Relaxed point defects in SnO2 (P42/mnm)

Each is one defect in a periodic cell, named by the atoms that it adds and removes. Nearby atoms may have rearranged, and its site needn't be the most stable one. Unless it was free, the lattice is the bulk crystal's, which may come from another functional.

N in place of one O atom (NO47Sn24, charge +1), relaxed in r2SCAN:
72
Lattice="9.52 0 0 0 9.52 0 0 0 9.6024" pbc="T T T"
N 1.439 1.443 0
O 6.216 1.456 0
O 3.329 3.321 0
O 8.069 3.304 0.001
Sn 4.773 4.773 0
Sn 9.5 4.784 0.001
O 1.447 6.224 0
O 6.213 6.223 0
O 8.051 8.042 0
O 3.311 8.061 -0.001
Sn 4.78 9.503 -0.001
Sn 9.476 9.474 0
O 3.835 0.923 1.589
O 8.581 0.915 1.605
Sn 2.401 2.411 1.622
Sn 7.134 2.388 1.599
O 0.924 3.848 1.591
O 5.693 3.848 1.604
O 3.84 5.684 1.604
O 8.583 5.683 1.608
Sn 2.39 7.132 1.598
Sn 7.128 7.132 1.61
O 0.925 8.587 1.605
O 5.687 8.595 1.607
Sn 0.007 0.006 3.209
O 1.455 1.464 3.208
O 6.203 1.46 3.195
O 3.316 3.31 3.211
O 8.07 3.295 3.202
Sn 4.769 4.768 3.205
Sn 9.512 4.761 3.207
O 1.452 6.215 3.196
O 6.214 6.225 3.211
O 3.3 8.065 3.2
O 8.072 8.067 3.194
Sn 4.758 9.515 3.206
O 3.836 0.926 4.801
O 8.585 0.918 4.801
Sn 2.378 2.379 4.802
Sn 7.135 2.376 4.801
O 0.933 3.845 4.801
O 5.692 3.839 4.802
O 3.832 5.683 4.8
O 8.59 5.684 4.803
Sn 2.377 7.134 4.802
Sn 7.15 7.152 4.801
O 0.927 8.592 4.802
O 5.692 8.601 4.8
Sn 0.006 0.007 6.394
O 1.455 1.463 6.396
O 6.207 1.459 6.407
O 3.317 3.309 6.392
O 8.074 3.292 6.401
Sn 4.768 4.769 6.397
Sn 9.514 4.759 6.397
O 1.453 6.21 6.407
O 6.213 6.225 6.392
O 3.303 8.062 6.402
O 8.072 8.067 6.408
Sn 4.76 9.514 6.396
O 3.839 0.918 8.011
O 8.583 0.919 7.999
Sn 2.408 2.403 7.98
Sn 7.133 2.39 8.004
O 0.927 3.843 8.014
O 5.694 3.85 7.998
O 3.839 5.684 7.999
O 8.583 5.68 7.994
Sn 2.388 7.133 8.003
Sn 7.129 7.13 7.993
O 0.92 8.586 7.997
O 5.69 8.595 7.995

N in place of one O atom (NO95Sn48, charge -1), relaxed in r2SCAN:
144
Lattice="-9.52 -9.52 0 9.52 -9.52 0 0 -9.52 9.6024" pbc="T T T"
N 1.448 -17.584 -0.001
O -1.46 -15.739 0
Sn 0.012 -14.296 0
O -3.308 -12.83 0
O 1.452 -12.812 0
O -6.216 -10.983 0
O -1.453 -10.975 0
O 3.304 -10.969 0
Sn -9.483 -9.484 0
Sn -4.773 -9.51 0
Sn 0 -9.522 0
Sn 4.762 -9.52 0
O -3.291 -8.07 0
O 1.455 -8.066 0
O 6.2 -8.056 0
O -6.176 -6.183 0
O -1.446 -6.218 0
O 3.304 -6.218 0
Sn -4.752 -4.755 0
Sn 0.002 -4.76 0
Sn 4.76 -4.762 0
O -3.295 -3.296 0
O 1.465 -3.32 0
O -1.44 -1.442 0
O -0.981 -18.156 1.632
Sn -2.378 -16.669 1.603
Sn 2.35 -16.69 1.565
O -3.837 -15.209 1.602
O 0.938 -15.154 1.623
O -5.688 -13.359 1.602
O -0.933 -13.351 1.594
O 3.849 -13.335 1.604
Sn -7.147 -11.9 1.603
Sn -2.381 -11.903 1.599
Sn 2.382 -11.901 1.601
Sn 7.154 -11.888 1.599
O -8.633 -10.501 1.631
O -3.829 -10.454 1.594
O 0.928 -10.443 1.6
O 5.685 -10.442 1.602
O -5.636 -8.586 1.622
O -0.922 -8.594 1.6
O 3.833 -8.595 1.6
Sn -2.379 -7.14 1.601
Sn 2.379 -7.143 1.604
O -3.812 -5.672 1.604
O 0.927 -5.688 1.6
O -0.92 -3.837 1.602
O -1.461 -20.503 3.217
Sn -0.003 -19.045 3.204
O -3.32 -17.574 3.209
O 1.447 -17.594 3.223
O -6.216 -15.738 3.205
O -1.459 -15.73 3.202
O 3.297 -15.745 3.181
Sn -4.762 -14.284 3.203
Sn -0.002 -14.269 3.201
Sn 4.753 -14.289 3.194
O -8.053 -12.841 3.209
O -3.309 -12.83 3.2
O 1.453 -12.81 3.205
O 6.214 -12.828 3.195
O -6.207 -10.981 3.202
O -1.457 -10.979 3.202
O 3.306 -10.97 3.201
Sn -4.748 -9.524 3.2
Sn 0 -9.522 3.201
Sn 4.759 -9.517 3.203
O -3.29 -8.068 3.205
O 1.456 -8.066 3.202
O -1.447 -6.216 3.201
Sn 0.005 -4.762 3.203
O 0.922 -19.972 4.808
O -5.682 -18.117 4.803
O -0.931 -18.12 4.808
O 3.839 -18.117 4.799
Sn -7.14 -16.662 4.813
Sn -2.375 -16.658 4.801
Sn 2.38 -16.662 4.789
O -8.595 -15.203 4.802
O -3.836 -15.206 4.804
O 0.925 -15.203 4.799
O 5.684 -15.206 4.798
O -5.685 -13.358 4.805
O -0.928 -13.357 4.803
O 3.835 -13.359 4.798
O 8.592 -13.357 4.799
Sn -7.136 -11.897 4.801
Sn -2.388 -11.91 4.802
Sn 2.384 -11.897 4.801
Sn 7.132 -11.91 4.8
O 0.922 -10.452 4.794
O -3.835 -10.449 4.803
O 5.685 -10.449 4.799
O -0.931 -8.6 4.794
Sn -2.375 -7.138 4.801
Sn -0.002 -23.789 6.402
O 1.453 -22.33 6.397
O -1.457 -20.5 6.4
O 3.306 -20.49 6.402
Sn -4.747 -19.044 6.402
Sn -0.001 -19.042 6.401
Sn 4.759 -19.037 6.399
O -3.289 -17.588 6.397
O 1.455 -17.586 6.401
O 6.2 -17.574 6.393
O -6.223 -15.746 6.421
O -1.447 -15.736 6.401
O 3.304 -15.738 6.397
O 8.062 -15.73 6.401
Sn -4.767 -14.289 6.408
Sn 0.005 -14.283 6.399
Sn 4.758 -14.284 6.399
O -3.306 -12.828 6.408
O 1.467 -12.841 6.393
O 6.211 -12.83 6.402
O -1.461 -10.983 6.386
O 3.313 -10.982 6.4
Sn -0.003 -9.525 6.398
O 1.446 -8.073 6.379
O 0.94 -24.673 7.979
O -0.933 -22.872 8.008
O 3.849 -22.855 7.998
Sn -2.381 -21.423 8.004
Sn 2.382 -21.421 8.001
O -3.829 -19.974 8.007
O 0.928 -19.963 8.002
O 5.685 -19.961 8
O 8.539 -18.156 7.971
O -5.635 -18.107 7.98
O -0.921 -18.114 8.002
O 3.833 -18.115 8.002
Sn -7.169 -16.691 8.037
Sn -2.379 -16.659 8.002
Sn 2.379 -16.663 7.999
Sn 7.142 -16.669 7.999
O -3.812 -15.192 7.998
O 0.927 -15.208 8.002
O 5.683 -15.21 8
O -0.92 -13.357 8
O 3.832 -13.359 8
Sn -2.366 -11.887 8.003
Sn 2.373 -11.9 7.999
O 0.888 -10.5 7.971

N in place of one O atom (NO95Sn48, atomic moments summing to 0.7 μB), relaxed in r2SCAN:
144
Lattice="-9.52 -9.52 0 9.52 -9.52 0 0 -9.52 9.6024" pbc="T T T"
N 1.439 -17.598 0
O -1.441 -15.747 0
Sn -0.002 -14.267 0
O -3.304 -12.824 0
O 1.455 -12.819 0
O -6.224 -10.964 0
O -1.455 -10.975 0
O 3.306 -10.974 0
Sn -4.748 -9.522 0
Sn 0.001 -9.519 0
Sn 4.761 -9.52 0
O -3.3 -8.064 0
O 1.455 -8.064 0
O 6.213 -8.062 0
O -6.195 -6.198 0
O -1.454 -6.214 0
O 3.307 -6.213 0
Sn -4.755 -4.756 0
Sn 0 -4.759 0
Sn 4.76 -4.759 0
O -3.306 -3.306 0
O 1.457 -3.306 0
O -1.473 -1.474 0
Sn -0.042 -0.04 0
O -0.948 -18.133 1.61
Sn -2.382 -16.663 1.604
Sn 2.401 -16.64 1.619
O -3.831 -15.202 1.599
O 0.925 -15.195 1.598
O -5.683 -13.352 1.599
O -0.928 -13.354 1.601
O 3.84 -13.349 1.605
Sn -7.142 -11.902 1.603
Sn -2.379 -11.899 1.602
Sn 2.382 -11.898 1.601
Sn 7.133 -11.907 1.608
O -8.609 -10.465 1.609
O -3.833 -10.448 1.602
O 0.925 -10.445 1.6
O 5.684 -10.446 1.601
O -5.677 -8.597 1.598
O -0.925 -8.595 1.6
O 3.836 -8.594 1.6
Sn -2.378 -7.138 1.601
Sn 2.381 -7.139 1.598
O -3.829 -5.68 1.605
O 0.926 -5.684 1.6
O -0.927 -3.836 1.601
O -1.455 -20.497 3.202
Sn 0.003 -19.037 3.205
O -3.311 -17.581 3.204
O 1.458 -17.58 3.214
O -6.213 -15.734 3.197
O -1.454 -15.735 3.2
O 3.311 -15.73 3.216
Sn -4.758 -14.278 3.201
Sn -0.001 -14.279 3.202
Sn 4.764 -14.276 3.203
O -8.061 -12.83 3.204
O -3.304 -12.824 3.201
O 1.456 -12.825 3.2
O 6.216 -12.824 3.208
O -6.215 -10.975 3.201
O -1.454 -10.974 3.198
O 3.305 -10.973 3.202
Sn -4.759 -9.521 3.203
Sn 0.001 -9.519 3.2
Sn 4.76 -9.519 3.201
O -3.305 -8.064 3.2
O 1.455 -8.065 3.194
O -1.453 -6.215 3.202
Sn 0.001 -4.76 3.201
Sn -2.376 -21.416 4.804
O 0.925 -19.966 4.805
O -0.926 -18.116 4.805
O 3.836 -18.114 4.802
Sn -2.379 -16.66 4.802
Sn 2.377 -16.662 4.811
O -3.833 -15.203 4.8
O 0.926 -15.203 4.802
O 5.687 -15.203 4.803
O -5.683 -13.353 4.8
O -0.925 -13.355 4.801
O 3.837 -13.353 4.803
O 8.595 -13.355 4.802
Sn -7.14 -11.899 4.802
Sn -2.376 -11.896 4.799
Sn 2.38 -11.899 4.801
O -3.835 -10.445 4.801
O 0.925 -10.446 4.798
O 5.685 -10.445 4.801
O -0.926 -8.596 4.798
O 3.836 -8.595 4.801
Sn -2.379 -7.141 4.801
Sn 2.378 -7.142 4.791
O 0.926 -5.684 4.8
Sn -0.001 -23.799 6.4
O 1.456 -22.345 6.403
O -1.454 -20.494 6.404
O 3.305 -20.493 6.401
Sn -4.759 -19.041 6.4
Sn 0.001 -19.039 6.403
Sn 4.76 -19.039 6.402
O -3.306 -17.584 6.403
O 1.455 -17.585 6.409
O 6.209 -17.581 6.398
O -6.209 -15.73 6.386
O -1.453 -15.735 6.4
O 3.306 -15.734 6.405
O 8.066 -15.735 6.402
Sn -4.756 -14.276 6.4
Sn 0.001 -14.28 6.402
Sn 4.762 -14.279 6.402
O -3.304 -12.824 6.394
O 1.459 -12.83 6.399
O 6.216 -12.824 6.402
O -1.455 -10.977 6.4
O 3.305 -10.975 6.402
Sn 0.003 -9.517 6.398
O 1.458 -8.06 6.388
O 0.925 -24.715 8.005
O -0.929 -22.874 8.001
O 3.84 -22.869 7.997
Sn -2.379 -21.419 8.001
Sn 2.382 -21.418 8.002
O -3.833 -19.967 8.001
O 0.925 -19.965 8.003
O 5.684 -19.966 8.001
O -5.678 -18.117 8.005
O -0.925 -18.115 8.003
O 3.836 -18.114 8.003
O 8.571 -18.133 7.993
Sn -2.378 -16.657 8.002
Sn 2.381 -16.659 8.005
Sn 7.138 -16.663 7.999
Sn -7.12 -16.639 7.983
O -3.829 -15.2 7.997
O 0.926 -15.204 8.003
O 5.688 -15.202 8.004
O -0.927 -13.356 8.002
O 3.837 -13.352 8.003
Sn -2.387 -11.907 7.995
Sn 2.378 -11.902 8
O 0.91 -10.465 7.994

Ga in place of one Sn atom (GaO48Sn23, charge +1), loosely relaxed in r2SCAN:
72
Lattice="9.52 0 0 0 9.52 0 0 0 9.6024" pbc="T T T"
Sn 4.778 0.003 0.003
O 3.204 3.181 0.008
O 1.433 6.253 0.027
O 8.079 8.025 -0.001
O 1.463 0.635 0.604
O 8.529 0.861 1.526
O 1.132 8.934 1.469
O 3.9 0.946 1.626
Sn 7.14 2.37 1.584
O 0.923 3.763 1.569
O 5.66 3.814 1.58
O 3.824 5.625 1.582
O 8.588 5.659 1.591
Sn 2.47 7.134 1.567
Sn 7.135 7.123 1.58
O 5.697 8.587 1.598
Sn 2.392 2.322 1.675
O 1.401 6.309 3.124
Sn 9.43 0.1 3.201
O 6.231 1.462 3.21
O 3.316 3.301 3.206
O 8.081 3.284 3.19
Sn 0.005 4.754 3.179
Sn 4.778 4.76 3.196
O 6.222 6.23 3.19
O 8.126 8.049 3.155
O 3.32 8.07 3.178
Sn 4.798 9.515 3.21
O 1.411 1.485 3.254
O 3.832 0.912 4.799
O 8.571 0.95 4.843
Sn 2.39 2.383 4.791
Sn 7.121 2.407 4.808
O 0.955 3.869 4.787
O 5.694 3.878 4.8
O 3.813 5.713 4.764
O 8.601 5.681 4.779
Sn 2.349 7.172 4.777
Sn 7.175 7.152 4.784
O 0.911 8.649 4.765
O 5.709 8.593 4.801
O 3.352 3.352 6.32
Sn 0.013 0.01 6.431
O 1.475 1.487 6.411
O 6.186 1.477 6.405
O 8.052 3.331 6.4
Sn 0 4.762 6.387
Sn 4.762 4.841 6.382
O 1.434 6.235 6.386
O 6.226 6.243 6.395
O 3.289 8.069 6.395
O 8.076 8.07 6.394
Sn 4.763 9.509 6.399
Sn 2.489 2.47 7.875
O 3.777 0.908 8.017
O 8.622 0.985 8.017
Sn 7.133 2.396 7.995
O 0.935 3.784 8.017
O 5.62 3.817 7.982
O 3.755 5.647 8.007
O 8.616 5.675 7.992
Sn 7.156 7.144 7.994
Sn 2.317 7.191 7.999
O 5.699 8.617 7.997
O 0.856 8.628 8.053
Ga 9.23 9.496 9.494
O 6.194 1.474 9.58
O 8.048 3.326 9.594
Sn 4.754 4.746 9.582
Sn 9.519 4.762 9.6
O 6.204 6.204 9.577
O 3.37 8.027 9.577

Ga in place of one Sn atom (GaO96Sn47, charge -1), relaxed in r2SCAN:
144
Lattice="-9.52 -9.52 0 9.52 -9.52 0 0 -9.52 9.6024" pbc="T T T"
O -1.477 -15.703 0
Sn -0.005 -14.28 0
O -3.301 -12.82 0
O 1.45 -12.819 0
O -6.186 -10.994 -0.001
O -1.453 -10.972 0
O 3.299 -10.97 0
O 8.093 -10.945 0
Sn -4.76 -9.524 0
Sn -0.001 -9.519 0
Sn 4.76 -9.515 0
O -8.094 -8.095 -0.001
O -3.299 -8.07 0
O 1.452 -8.067 0
O 6.186 -8.045 0
O -6.218 -6.217 0
O -1.45 -6.221 0
O 3.3 -6.219 0
Sn -4.761 -4.76 0
Sn 0.005 -4.76 0
Sn 4.76 -4.76 0
O -3.303 -3.303 0
O 1.476 -3.336 0
Ga 0.001 0 0
O -0.912 -18.125 1.544
O -8.607 -10.433 1.544
Sn -2.354 -16.686 1.59
Sn 2.351 -16.689 1.577
O -3.83 -15.211 1.601
O 0.921 -15.198 1.6
O 3.832 -13.352 1.599
O -5.691 -13.349 1.601
O -0.92 -13.344 1.603
Sn -7.166 -11.874 1.59
Sn -2.377 -11.897 1.605
Sn 2.377 -11.897 1.602
Sn 7.168 -11.871 1.578
O -3.825 -10.44 1.603
O 0.922 -10.442 1.609
O 5.676 -10.443 1.6
O -5.677 -8.598 1.6
O -0.922 -8.597 1.609
O 3.824 -8.6 1.603
Sn -2.378 -7.142 1.602
Sn 2.377 -7.143 1.605
O -3.833 -5.687 1.599
O 0.919 -5.696 1.603
O -0.922 -3.842 1.6
Sn 0 -19.04 3.131
O -1.457 -20.495 3.201
O -3.307 -17.586 3.198
O 1.457 -17.584 3.201
O -6.217 -15.736 3.204
O -1.454 -15.732 3.199
O 3.301 -15.738 3.183
Sn -4.76 -14.28 3.193
Sn -0.002 -14.279 3.2
Sn 4.76 -14.28 3.199
O -8.066 -12.827 3.199
O -3.304 -12.823 3.204
O 1.452 -12.821 3.204
O 6.218 -12.822 3.183
O -6.213 -10.974 3.198
O -1.456 -10.975 3.21
O 3.301 -10.972 3.204
Sn -4.76 -9.521 3.2
Sn 0 -9.52 3.227
Sn 4.759 -9.519 3.2
O -3.301 -8.067 3.204
O 1.455 -8.064 3.21
O -1.453 -6.219 3.204
Sn 0.001 -4.76 3.2
Sn 2.375 -21.415 4.794
O 0.921 -19.962 4.774
O -5.681 -18.112 4.802
O -0.922 -18.118 4.774
O 3.839 -18.112 4.8
Sn -7.137 -16.656 4.812
Sn -2.376 -16.664 4.794
Sn 2.383 -16.656 4.79
O -8.593 -15.201 4.802
O -3.835 -15.206 4.8
O 0.927 -15.201 4.799
O 5.685 -15.206 4.801
O -5.686 -13.354 4.8
O -0.927 -13.358 4.803
O 3.834 -13.354 4.802
O 8.592 -13.358 4.799
Sn -2.384 -11.903 4.812
Sn 2.375 -11.895 4.808
Sn 7.136 -11.903 4.789
O -3.839 -10.447 4.802
O 0.921 -10.442 4.828
O 5.681 -10.448 4.8
O -0.922 -8.598 4.828
Sn -2.376 -7.144 4.808
Sn -0.002 -23.799 6.402
O 1.452 -22.341 6.398
O -1.456 -20.495 6.391
O 3.301 -20.492 6.398
Sn -4.76 -19.041 6.402
Sn 0 -19.04 6.375
Sn 4.76 -19.039 6.402
O -3.301 -17.587 6.398
O 1.455 -17.584 6.392
O 6.213 -17.586 6.404
O -6.219 -15.738 6.419
O -1.453 -15.738 6.398
O 3.303 -15.736 6.398
O 8.066 -15.732 6.403
Sn -4.76 -14.28 6.403
Sn 0.001 -14.28 6.402
Sn 4.76 -14.28 6.409
O -3.302 -12.821 6.419
O 1.454 -12.827 6.403
O 6.216 -12.823 6.398
O -1.457 -10.975 6.401
O 3.306 -10.973 6.404
O 1.457 -8.065 6.401
Sn 0 -9.52 6.471
O 0.922 -24.717 8.002
O -0.92 -22.864 7.999
O 3.832 -22.872 8.003
Sn -2.377 -21.417 7.997
Sn 2.377 -21.417 7.999
O -3.825 -19.96 7.999
O 0.922 -19.962 7.992
O 5.677 -19.962 8.002
O -5.677 -18.117 8.002
O -0.923 -18.118 7.992
O 3.824 -18.12 7.999
Sn -7.169 -16.688 8.024
Sn -2.378 -16.662 7.999
Sn 2.377 -16.663 7.997
Sn 7.166 -16.686 8.012
O -3.833 -15.208 8.003
O 0.92 -15.216 7.999
O 5.69 -15.211 8
O -0.922 -13.362 8.002
O 3.829 -13.349 8
Sn -2.351 -11.871 8.024
Sn 2.354 -11.874 8.012
O 8.608 -18.125 8.058
O 0.911 -10.435 8.058

Bi in place of one Sn atom (BiO48Sn23, charge -1), relaxed in r2SCAN:
72
Lattice="9.52 0 0 0 9.52 0 0 0 9.6024" pbc="T T T"
O 3.851 0.934 1.605
Sn 2.417 2.417 1.61
Sn 7.121 2.4 1.619
O 5.681 3.842 1.609
O 0.936 3.853 1.605
O 3.841 5.678 1.611
O 8.585 5.667 1.605
Sn 2.401 7.12 1.618
Sn 7.104 7.104 1.61
O 5.67 8.587 1.605
O 8.53 0.987 1.783
O 0.991 8.532 1.779
Sn 0.002 -0.001 3.23
Sn 4.761 0.001 3.205
O 1.47 1.469 3.196
O 6.159 1.497 3.221
O 3.316 3.312 3.218
O 8.027 3.36 3.22
Sn 0.001 4.76 3.206
Sn 4.762 4.759 3.21
O 1.492 6.163 3.22
O 6.208 6.207 3.218
O 3.359 8.028 3.22
O 8.054 8.049 3.196
O 3.811 0.905 4.801
O 8.586 0.933 4.8
Sn 2.37 2.368 4.799
Sn 7.133 2.388 4.8
O 0.908 3.812 4.799
O 5.681 3.842 4.801
O 3.841 5.678 4.798
O 8.614 5.707 4.801
Sn 2.389 7.132 4.799
Sn 7.153 7.151 4.8
O 0.936 8.587 4.801
O 5.711 8.615 4.799
Sn 0 0.001 6.371
Sn 4.762 -0.001 6.394
O 1.467 1.471 6.404
O 6.162 1.493 6.379
O 3.314 3.313 6.381
O 8.03 3.356 6.379
Sn 0.002 4.759 6.394
Sn 4.759 4.761 6.389
O 1.496 6.16 6.378
O 6.206 6.208 6.381
O 3.363 8.024 6.378
O 8.052 8.051 6.404
O 8.53 0.988 7.821
O 0.991 8.531 7.816
O 3.852 0.933 7.994
Sn 2.418 2.417 7.989
Sn 7.12 2.401 7.981
O 5.681 3.842 7.988
O 0.937 3.852 7.995
O 3.841 5.678 7.99
O 8.585 5.667 7.994
Sn 2.401 7.12 7.98
Sn 7.104 7.103 7.989
O 5.671 8.586 7.995
Bi 0.002 0.001 9.6
Sn 4.761 0 9.601
O 6.227 1.452 9.601
O 1.57 1.572 9.601
O 3.348 3.345 9.601
O 8.071 3.292 9.601
Sn 0.001 4.76 9.601
Sn 4.761 4.76 9.601
O 1.451 6.228 9.6
O 6.173 6.176 9.601
O 7.953 7.948 9.6
O 3.294 8.069 9.6

Bi in place of one Sn atom (BiO96Sn47, charge +1), relaxed in r2SCAN:
144
Lattice="-9.52 -9.52 0 9.52 -9.52 0 0 -9.52 9.6024" pbc="T T T"
O 1.474 -17.562 0
O -1.439 -15.759 0
Sn 0.005 -14.28 0
O -3.309 -12.828 0
O 1.46 -12.83 0
O -6.237 -10.961 0
O -1.457 -10.977 0
O 3.31 -10.981 0
Sn -4.759 -9.515 0
Sn 0 -9.521 0
Sn 4.759 -9.526 0
O -3.31 -8.06 0
O 1.457 -8.063 0
O 6.236 -8.079 0
O -6.218 -6.219 0
O -1.46 -6.21 0
O 3.308 -6.212 0
Sn -4.76 -4.76 0
Sn -0.005 -4.761 0
Sn 4.76 -4.76 0
O -3.302 -3.302 0
O 1.44 -3.283 0
O -1.473 -1.479 0
Bi 0 0 0
O -0.937 -18.107 1.64
Sn -2.406 -16.634 1.604
Sn 2.404 -16.637 1.625
O -3.842 -15.197 1.599
O 0.928 -15.212 1.601
O -5.678 -13.363 1.6
O -0.928 -13.364 1.598
O 3.838 -13.358 1.6
Sn -7.114 -11.926 1.604
Sn -2.382 -11.902 1.597
Sn 2.382 -11.902 1.599
Sn 7.117 -11.924 1.625
O -8.583 -10.453 1.64
O -3.844 -10.448 1.598
O 0.927 -10.448 1.594
O 5.693 -10.448 1.6
O -5.693 -8.592 1.6
O -0.927 -8.593 1.593
O 3.844 -8.592 1.598
Sn -2.381 -7.139 1.599
Sn 2.382 -7.138 1.597
O -3.838 -5.682 1.601
O 0.928 -5.676 1.598
O -0.928 -3.829 1.601
O -1.452 -20.494 3.2
O -3.302 -17.585 3.199
O 1.452 -17.587 3.201
O -6.214 -15.734 3.197
O -1.454 -15.74 3.199
O 3.309 -15.732 3.219
Sn -4.76 -14.28 3.208
Sn 0.002 -14.28 3.201
Sn 4.76 -14.28 3.203
O -8.066 -12.821 3.199
O -3.306 -12.826 3.197
O 1.458 -12.828 3.199
O 6.212 -12.828 3.219
O -6.219 -10.975 3.199
O -1.454 -10.975 3.192
O 3.308 -10.978 3.199
Sn -4.76 -9.519 3.201
Sn 0 -9.52 3.18
Sn 4.76 -9.522 3.201
O -3.308 -8.062 3.199
O 1.454 -8.066 3.193
O -1.458 -6.213 3.199
Sn -0.002 -4.761 3.201
Sn 0 -19.04 3.252
O -0.923 -22.873 4.803
Sn -2.377 -21.417 4.812
O -3.832 -19.963 4.802
O 0.928 -19.968 4.821
O -0.928 -18.113 4.821
O 3.832 -18.117 4.802
Sn -2.384 -16.657 4.806
Sn 2.377 -16.663 4.812
Sn 7.136 -16.657 4.797
O -3.835 -15.205 4.801
O 0.923 -15.208 4.802
O 5.685 -15.205 4.801
O -5.685 -13.356 4.801
O -0.923 -13.353 4.8
O 3.835 -13.356 4.801
Sn -7.136 -11.904 4.806
Sn -2.377 -11.897 4.79
Sn 2.384 -11.904 4.797
O -3.832 -10.443 4.8
O 0.928 -10.448 4.781
O -0.928 -8.593 4.781
O 3.832 -8.598 4.8
Sn 2.377 -7.143 4.79
O 0.923 -5.688 4.8
Sn 0.002 -23.8 6.401
O 1.458 -22.348 6.404
O -1.454 -20.495 6.41
O 3.308 -20.498 6.404
Sn -4.76 -19.039 6.401
Sn 0 -19.04 6.422
Sn 4.76 -19.042 6.401
O -3.308 -17.582 6.404
O 1.454 -17.586 6.41
O 6.219 -17.586 6.403
O -6.211 -15.732 6.383
O -1.458 -15.733 6.403
O 3.306 -15.734 6.405
O 8.066 -15.74 6.404
Sn -4.76 -14.28 6.4
Sn -0.002 -14.281 6.401
Sn 4.76 -14.28 6.394
O -3.309 -12.828 6.383
O 1.454 -12.821 6.404
O 6.214 -12.826 6.405
O -1.452 -10.974 6.402
O 3.301 -10.975 6.403
Sn 0 -9.52 6.35
O 1.452 -8.067 6.402
O 0.928 -24.732 8.002
O -0.928 -22.884 8.004
O 3.838 -22.878 8.002
Sn -2.382 -21.422 8.006
Sn 2.382 -21.422 8.003
O -3.844 -19.968 8.004
O 0.927 -19.967 8.009
O 5.693 -19.968 8.002
O -5.693 -18.112 8.002
O -0.927 -18.113 8.009
O 3.844 -18.112 8.004
O 8.582 -18.107 7.963
Sn -2.381 -16.659 8.003
Sn 2.382 -16.658 8.006
Sn -7.116 -16.636 7.978
Sn 7.113 -16.634 7.998
O -3.838 -15.202 8.002
O 0.928 -15.196 8.004
O 5.677 -15.197 8.003
O 3.842 -13.363 8.003
O -0.928 -13.349 8.002
Sn -2.403 -11.924 7.977
Sn 2.406 -11.926 7.998
O 0.936 -10.454 7.963

Ti in place of one Sn atom (O48Sn23Ti, charge +2), loosely relaxed in r2SCAN:
72
Lattice="9.52 0 0 0 9.52 0 0 0 9.6024" pbc="T T T"
Sn 4.781 0.004 0.003
O 3.207 3.187 0.01
O 1.43 6.261 0.023
O 8.082 8.039 0.003
O 1.467 0.636 0.608
O 1.107 8.939 1.418
O 8.534 0.858 1.499
O 3.904 0.951 1.622
Sn 7.121 2.393 1.586
O 0.924 3.76 1.569
O 5.652 3.825 1.578
O 3.83 5.623 1.588
O 8.59 5.664 1.588
Sn 2.477 7.119 1.568
Sn 7.116 7.097 1.597
O 5.708 8.586 1.593
Sn 2.414 2.345 1.686
O 1.4 6.309 3.122
O 8.126 8.06 3.142
Sn 9.432 0.102 3.21
O 1.41 1.477 3.238
O 6.247 1.453 3.204
O 3.316 3.304 3.222
O 8.088 3.276 3.185
Sn 0.009 4.753 3.182
Sn 4.778 4.757 3.206
O 6.22 6.225 3.205
O 3.307 8.084 3.168
Sn 4.8 9.515 3.208
O 3.836 0.914 4.799
O 8.573 0.951 4.848
Sn 2.381 2.371 4.792
Sn 7.121 2.411 4.81
O 0.951 3.861 4.791
O 5.693 3.873 4.805
O 3.812 5.716 4.765
O 8.602 5.682 4.781
Sn 2.355 7.17 4.772
Sn 7.182 7.157 4.784
O 0.914 8.642 4.753
O 5.714 8.593 4.8
O 3.344 3.347 6.313
O 1.464 1.475 6.427
O 6.204 1.468 6.414
O 8.062 3.32 6.411
Sn 0.004 4.765 6.389
Sn 4.751 4.837 6.376
O 6.222 6.236 6.38
O 1.425 6.253 6.391
O 3.276 8.082 6.398
O 8.082 8.076 6.411
Sn 0.03 9.512 6.399
Sn 4.767 9.507 6.397
Sn 2.5 2.476 7.877
O 3.783 0.909 8.017
Sn 7.102 2.43 7.995
O 0.936 3.781 8.017
O 5.606 3.83 7.983
O 3.758 5.65 8.004
O 8.616 5.683 7.999
Sn 7.131 7.113 7.98
Sn 2.334 7.181 7.999
O 5.708 8.611 8
O 8.62 0.966 8.054
O 0.845 8.636 8.074
Ti 9.228 9.494 9.489
O 6.212 1.467 9.579
O 8.052 3.32 9.591
Sn 0.007 4.759 9.6
Sn 4.739 4.752 9.583
O 6.206 6.205 9.58
O 3.362 8.034 9.58
